Relaxed structures from a DFT study of perovskite SrTiO3 with 1 Si for Ti in 8 formula units; stress-free

They can include metastable forms, forms that only their symmetry keeps from distorting, and reference structures, such as a clean host or a free molecule. Many lattices were held, and may come from another functional. Learned potentials proposed many of the starting structures, and made any amorphous part.

A crystal, started in the perovskite structure (Sr8Ti7SiO24), relaxed in PBEsol with the lattice free:
{"group": "R-3", "cell": {"a": 10.927, "c": 13.362}, "sites": [["O", "18f", 0.0033, 0.2615, 0.7457], ["O", "18f", 0.0045, 0.2423, 0.2466], ["O", "18f", 0.0675, 0.1669, 0.9163], ["O", "18f", 0.0756, 0.9167, 0.4205], ["Si", "3b", 0, 0, 0.5], ["Sr", "6c", 0, 0, 0.2516], ["Sr", "18f", 0.0049, 0.5024, 0.2494], ["Ti", "3a", 0, 0, 0], ["Ti", "9d", 0, 0.5, 0.5], ["Ti", "9e", 0, 0.5, 0]]}

A crystal, started in the perovskite structure (Sr8Ti7SiO24), relaxed in r2SCAN+rVV10 with the lattice free:
{"group": "R-3", "cell": {"a": 10.939, "c": 13.389}, "sites": [["O", "18f", 0.0018, 0.2571, 0.747], ["O", "18f", 0.0033, 0.2453, 0.2479], ["O", "18f", 0.0732, 0.1671, 0.9164], ["O", "18f", 0.0769, 0.9184, 0.4207], ["Si", "3b", 0, 0, 0.5], ["Sr", "6c", 0, 0, 0.2523], ["Sr", "18f", 0.0042, 0.502, 0.2492], ["Ti", "3a", 0, 0, 0], ["Ti", "9d", 0, 0.5, 0.5], ["Ti", "9e", 0, 0.5, 0]]}

A crystal, started in the perovskite structure (Sr8Ti7SiO24), relaxed in LDA with the lattice free:
{"group": "R-3", "cell": {"a": 10.832, "c": 13.235}, "sites": [["O", "18f", 0.0039, 0.2633, 0.7451], ["O", "18f", 0.0049, 0.2411, 0.246], ["O", "18f", 0.0651, 0.1668, 0.9162], ["O", "18f", 0.0752, 0.9161, 0.4205], ["Si", "3b", 0, 0, 0.5], ["Sr", "6c", 0, 0, 0.2512], ["Sr", "18f", 0.0051, 0.5026, 0.2495], ["Ti", "3a", 0, 0, 0], ["Ti", "9d", 0, 0.5, 0.5], ["Ti", "9e", 0, 0.5, 0]]}
